Relaxed crystal structures

Rh2InTe (P21/c), relaxed in r2SCAN:
{"group": "P2_1/c", "cell": {"a": 7.933, "b": 6.531, "c": 5.833, "beta": 90.16}, "sites": [["Rh", "4e", 0.1063, 0.2084, 0.0086], ["Rh", "4e", 0.3595, 0.704, 0.4934], ["In", "4e", 0.382, 0.1029, 0.2939], ["Te", "4e", 0.1367, 0.5762, 0.1995]]}

Er3Rh2In3 (P-62m), relaxed in r2SCAN:
{"group": "P-62m", "cell": {"a": 7.492, "c": 3.626}, "sites": [["Er", "3f", 0.4221, 0, 0], ["Rh", "2d", "1/3", "2/3", 0.5], ["In", "3g", 0.7654, 0, 0.5]]}

Hf2Rh3In2 (R-3m), relaxed in r2SCAN:
{"group": "R-3m", "cell": {"a": 4.56, "c": 21.635}, "sites": [["Hf", "6c", 0, 0, 0.381], ["Rh", "3a", 0, 0, 0], ["Rh", "6c", 0, 0, 0.2579], ["In", "6c", 0, 0, 0.1299]]}

Nd2Rh4In3 (Cmce), relaxed in r2SCAN:
{"group": "Cmce", "cell": {"a": 5.944, "b": 16.95, "c": 7.2}, "sites": [["Nd", "8f", 0, 0.1023, 0.4182], ["Rh", "8e", 0.25, 0.4248, 0.25], ["Rh", "8f", 0, 0.165, 0.0264], ["In", "4a", 0, 0, 0], ["In", "8e", 0.25, 0.2647, 0.25]]}

Nd2Rh4In3 (C2/m), relaxed in r2SCAN:
{"group": "C2/m", "cell": {"a": 13.687, "b": 4.878, "c": 5.718, "beta": 106.83}, "sites": [["Nd", "4i", 0.8106, 0, 0.2324], ["Rh", "4i", 0.596, 0, -0.0858], ["Rh", "4i", 0.1953, 0, 0.2764], ["In", "2a", 0, 0, 0], ["In", "4i", 0.5963, 0, 0.3979]]}

ScRh4In3 (I4/mmm), relaxed in r2SCAN:
{"group": "I4/mmm", "cell": {"a": 4.53, "c": 12.785}, "sites": [["Sc", "2a", 0, 0, 0], ["Rh", "8g", 0, 0.5, 0.1258], ["In", "2b", 0, 0, 0.5], ["In", "4e", 0, 0, 0.2495]]}

ScRh4In3 (Im-3m), relaxed in r2SCAN:
{"group": "Im-3m", "cell": {"a": 6.4}, "sites": [["Sc", "2a", 0, 0, 0], ["Rh", "8c", 0.25, 0.25, 0.25], ["In", "6b", 0, 0.5, 0.5]]}

ScRh4In3 (I4/mmm), relaxed in LDA:
{"group": "I4/mmm", "cell": {"a": 4.465, "c": 12.586}, "sites": [["Sc", "2a", 0, 0, 0], ["Rh", "8g", 0, 0.5, 0.1257], ["In", "2b", 0, 0, 0.5], ["In", "4e", 0, 0, 0.2493]]}

YRh3In2 (P-3m1), relaxed in r2SCAN:
{"group": "P-3m1", "cell": {"a": 4.618, "c": 11.343}, "sites": [["Y", "2d", "1/3", "2/3", 0.1697], ["Rh", "2c", 0, 0, 0.2607], ["Rh", "2d", "1/3", "2/3", 0.4233], ["Rh", "2d", "1/3", "2/3", 0.9165], ["In", "1a", 0, 0, 0], ["In", "1b", 0, 0, 0.5], ["In", "2d", "1/3", "2/3", 0.6658]]}

Hf2Rh3In2 (R3m), relaxed in r2SCAN:
{"group": "R3m", "cell": {"a": 4.521, "c": 21.845}, "sites": [["Hf", "3a", 0, 0, 0.375], ["Hf", "3a", 0, 0, 0.868], ["Rh", "3a", 0, 0, -0.0045], ["Rh", "3a", 0, 0, 0.2488], ["Rh", "3a", 0, 0, 0.7432], ["In", "3a", 0, 0, 0.124], ["In", "3a", 0, 0, 0.6157]]}

Rh2HfIn (I4/mmm), relaxed in r2SCAN:
{"group": "I4/mmm", "cell": {"a": 4.354, "c": 7.016}, "sites": [["Hf", "2a", 0, 0, 0], ["In", "2b", 0, 0, 0.5], ["Rh", "4d", 0, 0.5, 0.25]]}
